Relaxed structures from a DFT study of one He atom in amorphous SiBCN with 8% H (modelled as Si28B24N54C8H10)

They can include metastable forms, forms that only their symmetry keeps from distorting, and reference structures, such as a clean host or a free molecule. Many lattices were held, and may come from another functional. Learned potentials proposed many of the starting structures, and made any amorphous part.

A cell of the film with one added He (24 B, 8 C, 10 H, 1 He, 54 N and 28 Si atoms), relaxed in r2SCAN+rVV10:
125
Lattice="10.8446 0.0363 -0.2325 0.0377 11.1321 0.0623 -0.2344 0.0622 10.9848" pbc="T T T"
N 6.26 0.472 0.061
N 4.576 4.098 0.098
H 8.772 0.975 0.181
N 8.03 6.853 0.157
B 2.197 7.245 0.267
N 4.083 1.29 0.38
Si 3.385 2.848 0.364
C 7.344 4.071 0.544
N 3.619 7.689 0.495
N 8.391 1.84 0.556
H 0.202 7.726 0.749
B 5.808 4.581 0.851
N 1.157 8.047 0.91
C 1.299 11.094 1.012
B 6.237 9.033 1.29
Si 5.254 0.388 1.447
N 5.755 5.745 1.736
Si 7.284 6.704 1.675
N 5.096 9.816 1.746
Si 1.214 9.467 1.932
N 2.614 2.63 1.983
B 8.094 4.282 1.998
Si 1.555 1.291 2.082
Si 3.94 8.531 2.072
Si 7.778 1.661 2.17
N 6.982 8.29 2.279
N 8.598 0.255 2.589
N 6.114 1.208 2.647
N 8.243 5.627 2.555
H 2.741 5.172 2.77
N 2.67 9.354 2.817
N 8.384 3.158 2.892
H 8.037 10.632 2.973
N -0.013 9.649 3.108
Si 10.132 0.094 3.243
Si 4.891 5.749 3.226
N 0.357 1.459 3.288
N 3.527 4.741 3.256
N 4.398 7.39 3.346
Si 3.283 3.087 3.579
B 6.732 8.34 3.714
Si 5.363 0.906 4.224
Si 7.674 5.771 4.155
B 2.826 9.975 4.178
N 6.05 5.119 4.419
C 3.642 0.122 4.461
B 0.654 2.314 4.452
N 4.715 2.577 4.475
N 7.424 7.405 4.526
N 5.721 9.048 4.51
Si 8.773 3.322 4.607
B 4.647 8.104 4.611
N 2.046 2.626 4.726
Si 0.082 9.242 4.835
N 8.913 5.017 5.019
H 10.447 6.993 4.975
C 10.018 10.864 5.061
N 10.413 2.73 5.213
N 10.112 7.916 5.231
N 7.306 2.821 5.339
Si 5.787 3.666 5.319
C 1.836 9.111 5.286
N 6.737 11.124 5.284
H 7.005 7.43 5.455
B 6.098 9.86 5.629
Si 2.79 1.307 5.732
H 2.644 4.056 5.684
N 3.974 7.893 5.846
Si 8.414 10.843 5.856
B 2.525 7.872 6.003
H 7.364 2.166 6.106
N 2.908 4.883 6.224
B 9.103 7.963 6.228
N 1.407 0.377 6.304
Si 10.571 0.975 6.343
B 8.94 5.329 6.42
B 2.038 10.168 6.396
N 8.483 9.238 6.611
B 1.861 5.582 6.937
N 8.753 6.675 6.934
N 8.855 0.916 6.981
Si 10.694 3.57 6.973
N 5.106 3.816 6.959
N 5.905 9.404 7.049
N 9.116 4.123 7.245
B 3.908 4.635 7.231
N 2.14 7.005 7.179
Si 4.355 8.782 7.292
N 3.113 9.977 7.334
H 5.715 0.617 7.54
C 3.411 1.812 7.516
B 4.916 2.451 7.481
N 6.059 1.571 7.647
N 0.905 4.799 7.764
N 0.306 2.093 7.895
Si 7.43 9.304 7.915
Si 7.707 1.298 8.236
B 3.2 6.777 8.204
Si 3.301 0.124 8.325
B 8.194 6.648 8.256
B 8.367 4.041 8.474
Si 1.834 2.074 8.654
C 3.495 5.271 8.678
N 4.059 7.843 8.683
N 7.977 5.361 8.926
N 7.717 7.894 8.869
He 0.074 8.778 8.895
N 7.515 10.737 8.926
N 8.016 2.794 9.197
Si 1.852 4.84 9.325
N 1.92 0.448 9.354
N 4.641 10.982 9.378
B 4.421 5.073 9.929
N 1.986 3.202 10.001
Si 6.185 10.45 9.961
N 5.487 6.048 10.069
Si 4.709 7.628 10.265
B 7.329 7.938 10.253
B 4.737 0.776 10.399
Si 7.125 5.55 10.358
N 1.452 6.113 10.489
B 1.531 0.191 10.615
H 0.438 6.101 10.631
B 7.719 2.905 10.669
C 6.133 8.799 10.722

A cell of the film with one added He (24 B, 8 C, 10 H, 1 He, 54 N and 28 Si atoms), relaxed in r2SCAN+rVV10:
125
Lattice="10.8446 0.0363 -0.2325 0.0377 11.1321 0.0623 -0.2344 0.0622 10.9848" pbc="T T T"
N 6.254 0.457 0.041
N 4.57 4.082 0.078
N 8.024 6.837 0.139
H 8.764 0.959 0.161
B 2.19 7.229 0.246
Si 3.379 2.832 0.345
N 4.077 1.274 0.361
N 8.387 1.825 0.538
C 7.338 4.055 0.525
N 3.612 7.674 0.473
H 0.194 7.714 0.722
B 5.802 4.564 0.832
N 1.149 8.035 0.882
C 1.299 11.08 0.995
B 6.23 9.017 1.271
Si 5.248 0.373 1.427
N 5.748 5.729 1.716
Si 7.276 6.688 1.656
N 5.088 9.801 1.726
Si 1.207 9.452 1.91
N 2.61 2.617 1.964
B 8.087 4.267 1.98
Si 1.558 1.272 2.071
Si 3.933 8.515 2.051
Si 7.772 1.646 2.152
N 6.976 8.275 2.26
N 8.234 5.612 2.537
N 8.592 0.239 2.57
N 6.107 1.193 2.627
H 2.737 5.162 2.755
N 2.662 9.333 2.797
N 8.377 3.142 2.873
H 8.031 10.616 2.954
N -0.02 9.634 3.088
Si 10.125 0.079 3.224
N 3.521 4.728 3.24
Si 4.885 5.734 3.207
N 0.351 1.443 3.27
N 4.392 7.375 3.325
He 0.457 5.426 3.491
Si 3.277 3.075 3.56
B 6.724 8.325 3.695
Si 7.667 5.757 4.137
Si 5.355 0.891 4.203
B 2.817 9.958 4.155
C 3.63 0.108 4.435
B 0.647 2.299 4.432
N 6.043 5.103 4.4
N 4.707 2.561 4.456
N 7.416 7.39 4.507
N 5.713 9.033 4.49
Si 8.765 3.306 4.589
B 4.64 8.088 4.59
N 2.039 2.613 4.707
Si 0.075 9.227 4.815
N 8.905 5.002 5.001
H 10.45 6.978 4.969
C 10.011 10.848 5.042
N 10.406 2.715 5.194
N 10.106 7.901 5.212
N 7.298 2.805 5.321
Si 5.78 3.65 5.3
C 1.829 9.095 5.266
N 6.73 11.107 5.266
H 6.998 7.416 5.437
B 6.092 9.843 5.61
Si 2.782 1.292 5.711
H 2.636 4.038 5.668
N 3.966 7.875 5.826
Si 8.407 10.827 5.837
B 2.517 7.855 5.982
H 7.356 2.15 6.087
N 2.9 4.867 6.205
B 9.098 7.948 6.211
N 1.4 0.361 6.283
Si 10.564 0.96 6.322
B 8.934 5.314 6.402
B 2.032 10.152 6.375
N 8.479 9.223 6.594
N 5.098 3.8 6.94
B 1.854 5.566 6.919
N 8.748 6.66 6.916
N 8.847 0.901 6.961
Si 10.688 3.554 6.955
N 5.9 9.385 7.029
N 9.11 4.107 7.226
B 3.9 4.619 7.212
N 2.132 6.99 7.16
Si 4.349 8.765 7.271
N 3.109 9.962 7.311
H 5.708 0.601 7.521
C 3.404 1.795 7.496
B 4.908 2.435 7.461
N 6.052 1.555 7.628
N 0.899 4.781 7.747
N 0.299 2.076 7.876
Si 7.425 9.288 7.896
Si 7.7 1.282 8.216
B 8.188 6.632 8.237
B 3.192 6.762 8.185
Si 3.294 0.107 8.305
B 8.361 4.026 8.455
Si 1.828 2.056 8.635
C 3.488 5.255 8.659
N 4.051 7.827 8.663
N 7.972 5.346 8.908
N 7.714 7.879 8.852
N 7.508 10.722 8.906
N 8.009 2.779 9.178
N 1.914 0.431 9.335
Si 1.846 4.823 9.307
N 4.635 10.966 9.359
B 4.415 5.057 9.909
Si 6.179 10.435 9.942
N 1.98 3.185 9.982
N 5.481 6.033 10.049
Si 4.702 7.612 10.245
B 7.323 7.922 10.235
Si 7.119 5.534 10.34
B 4.731 0.76 10.379
N 1.447 6.091 10.476
B 1.529 0.174 10.598
H 0.434 6.072 10.627
B 7.713 2.889 10.65
C 6.126 8.783 10.703

A cell of the film with one added He (24 B, 8 C, 10 H, 1 He, 54 N and 28 Si atoms), relaxed in r2SCAN+rVV10:
125
Lattice="10.8446 0.0363 -0.2325 0.0377 11.1321 0.0623 -0.2344 0.0622 10.9848" pbc="T T T"
N 6.257 0.466 0.059
N 4.573 4.091 0.095
H 8.769 0.969 0.181
N 8.028 6.847 0.156
B 2.193 7.237 0.265
N 4.079 1.283 0.378
Si 3.383 2.841 0.361
C 7.342 4.065 0.542
N 3.615 7.682 0.492
N 8.389 1.833 0.556
H 0.198 7.72 0.743
B 5.805 4.574 0.849
N 1.152 8.042 0.903
C 1.299 11.088 1.01
B 6.234 9.027 1.288
Si 5.252 0.382 1.445
N 5.751 5.74 1.732
Si 7.28 6.698 1.673
N 5.092 9.81 1.744
Si 1.21 9.461 1.927
N 2.611 2.625 1.981
B 8.091 4.277 1.997
Si 1.557 1.282 2.083
Si 3.937 8.524 2.069
Si 7.775 1.656 2.169
N 6.979 8.284 2.277
N 8.593 0.249 2.59
N 6.11 1.203 2.645
N 8.238 5.622 2.554
H 2.746 5.16 2.753
N 2.666 9.344 2.813
N 8.381 3.153 2.89
H 8.031 10.634 2.988
N -0.016 9.644 3.104
Si 10.129 0.089 3.241
Si 4.888 5.743 3.224
N 0.355 1.453 3.285
N 3.526 4.733 3.251
He 0.446 5.18 3.27
N 4.395 7.384 3.343
Si 3.281 3.081 3.576
B 6.727 8.334 3.712
Si 5.359 0.899 4.22
Si 7.669 5.766 4.154
B 2.821 9.967 4.173
B 0.651 2.308 4.449
N 6.046 5.112 4.417
C 3.636 0.116 4.454
N 4.711 2.57 4.474
N 7.419 7.399 4.525
N 5.716 9.043 4.507
Si 8.769 3.316 4.605
B 4.643 8.097 4.609
N 2.043 2.62 4.724
Si 0.078 9.235 4.831
N 8.907 5.011 5.019
H 10.442 6.986 4.97
C 10.015 10.857 5.059
N 10.41 2.725 5.209
N 10.108 7.91 5.226
N 7.302 2.814 5.337
Si 5.784 3.659 5.318
C 1.832 9.105 5.282
N 6.735 11.116 5.282
H 7 7.425 5.455
B 6.095 9.852 5.627
Si 2.788 1.301 5.728
H 2.64 4.053 5.679
N 3.97 7.884 5.844
Si 8.412 10.836 5.855
B 2.521 7.866 6.001
H 7.361 2.159 6.104
N 2.904 4.878 6.222
B 9.102 7.956 6.228
N 1.405 0.371 6.3
Si 10.569 0.968 6.339
B 8.937 5.323 6.419
B 2.037 10.162 6.392
N 8.484 9.232 6.612
B 1.857 5.577 6.936
N 8.752 6.669 6.934
N 8.852 0.911 6.979
Si 10.691 3.564 6.971
N 5.103 3.81 6.957
N 5.904 9.395 7.047
N 9.113 4.116 7.243
B 3.904 4.629 7.229
N 2.135 7 7.179
Si 4.353 8.775 7.288
N 3.113 9.971 7.329
H 5.712 0.611 7.539
C 3.409 1.805 7.513
B 4.913 2.445 7.479
N 6.057 1.565 7.646
N 0.902 4.792 7.763
N 0.304 2.087 7.891
Si 7.43 9.297 7.914
Si 7.705 1.292 8.234
B 3.196 6.772 8.203
Si 3.299 0.117 8.322
B 8.192 6.641 8.254
B 8.366 4.035 8.473
Si 1.832 2.066 8.651
C 3.492 5.265 8.676
N 4.056 7.837 8.681
N 7.976 5.355 8.925
N 7.717 7.888 8.869
N 7.512 10.732 8.924
N 8.014 2.788 9.196
Si 1.849 4.833 9.323
N 1.917 0.44 9.351
N 4.638 10.976 9.376
B 4.419 5.066 9.926
N 1.984 3.195 9.998
Si 6.182 10.444 9.959
N 5.485 6.042 10.065
Si 4.706 7.622 10.262
B 7.327 7.932 10.252
B 4.734 0.769 10.397
Si 7.123 5.544 10.357
N 1.45 6.101 10.491
B 1.53 0.184 10.613
H 0.436 6.087 10.635
B 7.717 2.899 10.668
C 6.13 8.793 10.72

A cell of the film with one added He (24 B, 8 C, 10 H, 1 He, 54 N and 28 Si atoms), relaxed in r2SCAN+rVV10:
125
Lattice="10.8446 0.0363 -0.2325 0.0377 11.1321 0.0623 -0.2344 0.0622 10.9848" pbc="T T T"
N 6.243 0.49 0.049
N 4.558 4.117 0.086
N 8.013 6.871 0.146
H 8.755 0.993 0.17
B 2.179 7.264 0.252
N 4.066 1.309 0.368
Si 3.368 2.866 0.351
N 8.374 1.858 0.545
C 7.327 4.089 0.532
N 3.601 7.708 0.481
H 0.184 7.75 0.729
B 5.791 4.599 0.839
N 1.139 8.071 0.889
C 1.279 11.115 0.998
B 6.22 9.052 1.278
Si 5.237 0.407 1.435
N 5.738 5.765 1.723
Si 7.266 6.723 1.664
N 5.078 9.835 1.734
Si 1.196 9.487 1.917
N 2.595 2.649 1.97
B 8.076 4.301 1.987
Si 1.534 1.312 2.067
Si 3.922 8.549 2.059
Si 7.761 1.679 2.159
N 6.965 8.309 2.267
N 8.225 5.646 2.544
N 8.58 0.273 2.578
N 6.096 1.227 2.635
H 2.73 5.185 2.747
N 2.651 9.371 2.803
N 8.366 3.176 2.881
H 8.018 10.652 2.967
N -0.031 9.667 3.095
Si 10.114 0.112 3.231
N 3.512 4.757 3.24
Si 4.874 5.767 3.213
N 0.338 1.478 3.275
N 4.381 7.409 3.333
He 0.518 5.512 3.416
Si 3.266 3.105 3.566
B 6.713 8.358 3.702
Si 7.655 5.79 4.144
Si 5.345 0.924 4.212
B 2.808 9.993 4.164
C 3.624 0.14 4.448
B 0.636 2.333 4.439
N 6.031 5.136 4.407
N 4.696 2.594 4.464
N 7.405 7.424 4.515
N 5.703 9.067 4.497
Si 8.754 3.34 4.596
B 4.629 8.122 4.598
N 2.028 2.645 4.713
Si 0.065 9.26 4.822
N 8.892 5.035 5.009
H 10.43 7.011 4.965
C 10.001 10.882 5.049
N 10.395 2.749 5.2
N 10.094 7.935 5.218
N 7.287 2.838 5.327
Si 5.769 3.683 5.307
C 1.819 9.13 5.273
N 6.721 11.141 5.273
H 6.987 7.45 5.444
B 6.081 9.877 5.617
Si 2.774 1.325 5.718
H 2.626 4.077 5.669
N 3.956 7.91 5.834
Si 8.398 10.861 5.845
B 2.507 7.891 5.99
H 7.345 2.183 6.094
N 2.89 4.903 6.211
B 9.088 7.981 6.219
N 1.391 0.396 6.291
Si 10.555 0.993 6.33
B 8.922 5.347 6.41
B 2.022 10.187 6.383
N 8.47 9.257 6.603
N 5.088 3.835 6.947
B 1.843 5.602 6.925
N 8.738 6.693 6.924
N 8.838 0.935 6.969
Si 10.677 3.589 6.961
N 5.89 9.42 7.037
N 9.099 4.14 7.234
B 3.89 4.654 7.218
N 2.121 7.025 7.168
Si 4.339 8.8 7.279
N 3.098 9.995 7.321
H 5.698 0.636 7.528
C 3.394 1.83 7.504
B 4.898 2.47 7.469
N 6.042 1.59 7.636
N 0.888 4.817 7.752
N 0.289 2.111 7.882
Si 7.415 9.322 7.904
Si 7.69 1.316 8.224
B 8.178 6.666 8.245
B 3.182 6.796 8.192
Si 3.284 0.142 8.312
B 8.351 4.059 8.463
Si 1.818 2.092 8.641
C 3.478 5.29 8.666
N 4.042 7.861 8.671
N 7.961 5.379 8.915
N 7.702 7.913 8.859
N 7.498 10.756 8.914
N 7.999 2.812 9.186
N 1.902 0.466 9.341
Si 1.835 4.859 9.313
N 4.624 11.001 9.366
B 4.404 5.091 9.916
Si 6.168 10.469 9.949
N 1.969 3.22 9.988
N 5.47 6.067 10.056
B 7.312 7.957 10.242
Si 7.108 5.568 10.347
Si 4.692 7.647 10.252
B 4.721 0.794 10.387
N 1.435 6.129 10.478
B 1.513 0.209 10.602
H 0.421 6.118 10.619
B 7.702 2.923 10.658
C 6.115 8.818 10.71

A cell of the film with one added He (24 B, 8 C, 10 H, 1 He, 54 N and 28 Si atoms), relaxed in r2SCAN+rVV10:
125
Lattice="10.8446 0.0363 -0.2325 0.0377 11.1321 0.0623 -0.2344 0.0622 10.9848" pbc="T T T"
N 6.261 0.456 0.071
N 4.573 4.084 0.109
H 8.771 0.961 0.192
N 8.027 6.837 0.167
He 9.401 9.628 0.209
B 2.196 7.229 0.28
N 4.084 1.277 0.392
Si 3.384 2.833 0.376
N 3.618 7.675 0.506
N 8.391 1.825 0.569
C 7.342 4.055 0.555
H 0.203 7.708 0.769
B 5.806 4.565 0.862
N 1.157 8.034 0.922
C 1.306 11.08 1.026
B 6.236 9.018 1.3
Si 5.255 0.373 1.458
N 5.753 5.73 1.747
Si 7.281 6.689 1.685
N 5.094 9.802 1.757
Si 1.217 9.454 1.946
N 2.614 2.616 1.996
B 8.092 4.268 2.009
Si 1.557 1.277 2.096
Si 3.94 8.516 2.084
Si 7.778 1.647 2.183
N 6.981 8.275 2.288
N 8.597 0.242 2.605
N 8.241 5.613 2.566
N 6.113 1.194 2.659
H 2.739 5.159 2.784
N 2.671 9.337 2.832
N 8.382 3.144 2.903
H 8.034 10.626 3.001
N -0.012 9.636 3.12
Si 4.89 5.734 3.238
Si 10.132 0.08 3.257
N 0.358 1.445 3.3
N 3.525 4.728 3.27
N 4.397 7.375 3.356
Si 3.282 3.074 3.591
B 6.729 8.325 3.724
Si 5.361 0.892 4.235
Si 7.673 5.757 4.166
B 2.826 9.96 4.191
N 6.049 5.105 4.431
C 3.641 0.108 4.474
B 0.653 2.3 4.464
N 4.714 2.563 4.486
N 7.422 7.391 4.536
N 5.718 9.033 4.519
Si 8.771 3.308 4.618
B 4.645 8.088 4.622
N 2.045 2.613 4.739
Si 0.081 9.228 4.846
N 8.912 5.003 5.03
H 10.444 6.978 4.982
C 10.018 10.849 5.074
N 10.411 2.716 5.224
N 10.11 7.902 5.24
Si 5.786 3.652 5.331
C 1.834 9.098 5.299
N 6.737 11.107 5.295
N 7.305 2.807 5.35
H 7.003 7.416 5.466
B 6.096 9.844 5.639
Si 2.789 1.293 5.744
H 2.641 4.045 5.694
N 3.971 7.877 5.857
Si 8.414 10.828 5.869
B 2.522 7.858 6.015
H 7.363 2.152 6.117
N 2.904 4.871 6.237
B 9.103 7.948 6.24
N 1.406 0.364 6.316
Si 10.57 0.96 6.355
B 8.939 5.314 6.431
B 2.037 10.154 6.408
N 8.485 9.223 6.625
N 8.752 6.66 6.945
N 8.853 0.902 6.992
Si 10.692 3.556 6.985
N 5.103 3.803 6.97
B 1.857 5.569 6.951
N 5.904 9.386 7.058
B 3.904 4.622 7.242
N 2.135 6.993 7.193
N 9.113 4.107 7.255
Si 4.353 8.767 7.302
N 3.113 9.963 7.345
H 5.712 0.604 7.55
C 3.409 1.798 7.528
B 4.913 2.438 7.492
N 6.056 1.558 7.657
N 0.902 4.785 7.778
N 0.304 2.079 7.907
Si 7.428 9.288 7.924
Si 7.703 1.282 8.246
B 3.196 6.764 8.217
Si 3.299 0.11 8.336
B 8.19 6.632 8.265
B 8.365 4.026 8.485
Si 1.832 2.059 8.666
C 3.492 5.257 8.69
N 4.057 7.829 8.694
N 7.973 5.345 8.936
N 7.715 7.878 8.879
N 7.509 10.723 8.932
N 8.013 2.778 9.208
Si 1.849 4.826 9.338
N 1.918 0.433 9.366
N 4.638 10.969 9.389
B 4.418 5.059 9.94
N 1.984 3.187 10.014
Si 6.182 10.435 9.97
N 5.484 6.033 10.08
Si 4.707 7.614 10.276
B 7.323 7.92 10.262
B 4.737 0.762 10.41
Si 7.122 5.534 10.369
N 1.451 6.096 10.504
B 1.534 0.177 10.629
H 0.437 6.085 10.647
B 7.717 2.89 10.681
C 6.13 8.784 10.732

A cell of the film with one added He (24 B, 8 C, 10 H, 1 He, 54 N and 28 Si atoms), relaxed in r2SCAN+rVV10:
125
Lattice="11.104 -0.0794 -0.009 -0.0814 11.1302 0.3757 -0.0096 0.3697 10.8631" pbc="T T T"
Si 5.935 3.828 0.319
N 5.597 5.483 0.296
N 10.892 7.183 0.255
C 2.478 7.533 0.476
N 3.838 10.144 0.509
N 9.077 8.942 0.554
B 8.114 7.818 0.722
N 10.779 3.31 0.755
N 2.265 4.774 0.788
N 10.936 10.318 1.148
H 5.458 5.826 1.255
B 2.197 6.139 1.263
Si 5.73 8.334 1.262
B 9.462 10.146 1.288
C 2.133 1.718 1.38
Si 3.911 2.247 1.396
Si 1.312 3.403 1.436
B 4.814 10.803 1.422
Si 2.925 9.003 1.596
N 8.943 0.025 1.776
Si 10.684 6.45 1.807
N 7.147 7.491 1.803
N 4.611 0.788 1.873
N 6.117 3.349 1.926
B 9.954 3.621 1.929
C 6.004 10.002 1.915
N 9.559 4.999 2.174
N 1.258 6.348 2.387
B 0.463 9.949 2.356
C 4.304 8.199 2.494
N 1.908 10.017 2.61
B 5.055 4.197 2.724
Si 2.074 0.535 2.837
N 3.89 3.359 2.767
N 9.906 7.486 2.828
Si 7.357 10.721 2.88
B 6.968 2.803 2.967
N 9.905 2.615 3.108
B 5.032 9.426 3.106
B 8.464 5.061 3.215
N 5.237 5.459 3.177
Si 10.022 0.108 3.267
B 0.178 2.314 3.338
N 1.149 3.388 3.253
B 9.571 8.773 3.361
N 0.466 0.959 3.478
N 10.641 9.676 3.478
Si 4.91 0.673 3.603
C 6.761 1.223 3.586
N 7.812 3.813 3.599
Si 7.316 7.454 3.595
Si 4.447 6.811 3.719
B 1.491 6.557 3.794
C 8.131 9.07 3.884
Si 2.756 2.945 3.961
B 9.83 6.598 3.974
N 3.187 1.206 4.076
N 8.425 6.174 4.17
N 4.891 10.091 4.403
N 2.831 6.552 4.516
N 8.924 0.107 4.62
Si 9.113 3.121 4.577
C 0.148 6.371 4.636
N 5.858 7.543 4.56
B 7.826 1.118 4.739
H 5.974 4.068 4.997
B 8.109 9.955 5.127
Si 0.632 4.58 5.167
N 2.32 3.891 5.337
Si 5.644 8.941 5.536
N 8.142 2.181 5.659
N 10.246 3.812 5.676
N 5.955 3.575 5.898
Si 2.873 5.434 5.859
H 0.782 9.19 6.14
N 7.091 9.723 6.115
B 7.331 3.193 6.311
Si 0.142 6.931 6.446
He 0.832 0.947 6.694
N 4.344 5.375 6.679
N 1.215 5.538 6.769
B 5.08 4.078 6.884
H 8.916 6.702 6.865
N 4.797 8.286 6.867
N 0.723 8.526 6.913
H 7.066 10.234 6.993
Si 9.658 4.501 7.223
N 9.781 6.243 7.153
N 7.993 4.011 7.363
H 4.129 8.881 7.362
Si 4.89 6.729 7.631
H 4.58 1.018 7.849
B 1.05 4.84 8.1
N 5.354 3.527 8.222
N 10.886 4.12 8.458
Si 6.791 4.484 8.548
N 6.323 6.201 8.478
Si 1.174 8.945 8.562
N 4.278 1.246 8.798
N 2.271 5.08 8.822
B 2.443 6.504 8.866
N 3.725 7.05 8.853
N 2.815 9.641 9.003
N 1.249 7.318 9.146
B 4.671 2.603 9.169
H 8.528 7.526 9.604
N 11.022 9.606 9.598
H 9.365 1.415 9.7
N 10.382 1.49 9.669
N 1.783 0.652 9.929
Si 11.011 3.104 9.914
Si 3.175 11.101 9.884
Si 3.721 8.363 9.965
N 1.602 3.05 10.085
N 7.279 3.969 10.112
Si 6.327 6.927 10.08
Si 2.806 4.277 10.21
N 7.966 7.328 10.43
N 5.406 8.398 10.416
Si 0.129 11.244 10.385
H 8.096 4.452 10.498
C 4.374 3.31 10.579
B 1.125 7.586 10.564
B 10.298 8.806 10.677
B 1.883 1.816 10.775

A cell of the film with one added He (24 B, 8 C, 10 H, 1 He, 54 N and 28 Si atoms), relaxed in r2SCAN+rVV10:
125
Lattice="11.104 -0.0794 -0.009 -0.0814 11.1302 0.3757 -0.0096 0.3697 10.8631" pbc="T T T"
Si 5.935 3.826 0.326
N 5.596 5.481 0.302
N 10.891 7.181 0.262
C 2.477 7.531 0.482
N 3.838 10.143 0.513
N 9.076 8.939 0.56
B 8.113 7.816 0.727
N 10.778 3.307 0.761
N 2.265 4.772 0.794
N 10.936 10.315 1.154
H 5.459 5.824 1.261
B 2.196 6.136 1.269
Si 5.73 8.332 1.269
B 9.462 10.142 1.295
C 2.131 1.715 1.386
Si 3.909 2.245 1.401
Si 1.312 3.4 1.441
B 4.812 10.801 1.428
Si 2.924 9.001 1.601
N 8.942 0.024 1.779
Si 10.684 6.447 1.813
N 7.147 7.488 1.808
N 4.61 0.786 1.879
N 6.118 3.35 1.932
B 9.953 3.619 1.936
C 6.003 10.001 1.919
N 9.558 4.996 2.182
N 1.258 6.346 2.393
B 0.463 9.947 2.361
C 4.304 8.198 2.5
N 1.908 10.015 2.616
B 5.054 4.195 2.729
Si 2.074 0.532 2.844
N 3.89 3.357 2.772
N 9.905 7.484 2.833
Si 7.356 10.719 2.884
B 6.968 2.801 2.973
N 9.905 2.612 3.114
B 5.032 9.425 3.111
B 8.464 5.059 3.222
N 5.236 5.458 3.183
Si 10.022 0.106 3.271
B 0.178 2.311 3.344
N 1.148 3.385 3.258
B 9.57 8.771 3.365
N 0.466 0.956 3.487
N 10.64 9.674 3.483
Si 4.91 0.672 3.609
C 6.76 1.221 3.591
N 7.812 3.811 3.607
Si 7.315 7.451 3.601
Si 4.446 6.809 3.726
B 1.49 6.556 3.8
C 8.13 9.068 3.887
Si 2.756 2.943 3.967
B 9.829 6.597 3.981
N 3.187 1.204 4.082
N 8.425 6.173 4.177
N 4.891 10.089 4.408
N 2.83 6.552 4.523
N 8.923 0.105 4.624
Si 9.114 3.118 4.584
C 0.147 6.369 4.642
N 5.857 7.541 4.566
B 7.826 1.116 4.745
H 5.974 4.067 5.003
B 8.109 9.952 5.13
Si 0.632 4.579 5.173
N 2.319 3.89 5.342
Si 5.644 8.938 5.54
N 8.141 2.179 5.664
N 10.246 3.81 5.683
N 5.954 3.573 5.904
Si 2.872 5.433 5.865
H 0.78 9.188 6.147
N 7.091 9.721 6.118
B 7.331 3.191 6.316
Si 0.141 6.929 6.453
N 4.343 5.373 6.685
N 1.214 5.537 6.775
B 5.079 4.076 6.89
H 8.915 6.699 6.871
N 4.797 8.285 6.873
N 0.721 8.524 6.92
H 7.066 10.235 6.994
Si 9.657 4.498 7.229
N 9.78 6.241 7.159
N 7.992 4.009 7.369
H 4.128 8.879 7.368
Si 4.889 6.727 7.637
H 4.579 1.017 7.855
B 1.05 4.839 8.106
N 5.353 3.525 8.228
N 10.886 4.118 8.465
N 6.323 6.199 8.483
Si 6.791 4.481 8.554
Si 1.173 8.942 8.569
He 7.39 0.293 8.837
N 4.275 1.246 8.803
N 2.272 5.078 8.828
B 2.443 6.502 8.871
N 3.725 7.049 8.858
N 2.813 9.638 9.009
B 4.668 2.602 9.174
N 1.249 7.315 9.152
H 8.528 7.524 9.609
N 11.021 9.603 9.604
H 9.365 1.417 9.727
N 10.381 1.489 9.678
N 1.78 0.65 9.932
Si 11.011 3.103 9.92
Si 3.173 11.101 9.888
Si 3.72 8.361 9.971
N 1.602 3.049 10.092
N 7.278 3.966 10.117
Si 6.326 6.925 10.086
Si 2.806 4.276 10.216
N 7.965 7.325 10.435
N 5.405 8.395 10.424
Si 0.127 11.242 10.391
H 8.095 4.45 10.504
C 4.373 3.308 10.585
B 1.124 7.583 10.57
B 10.296 8.803 10.683
B 1.882 1.813 10.78
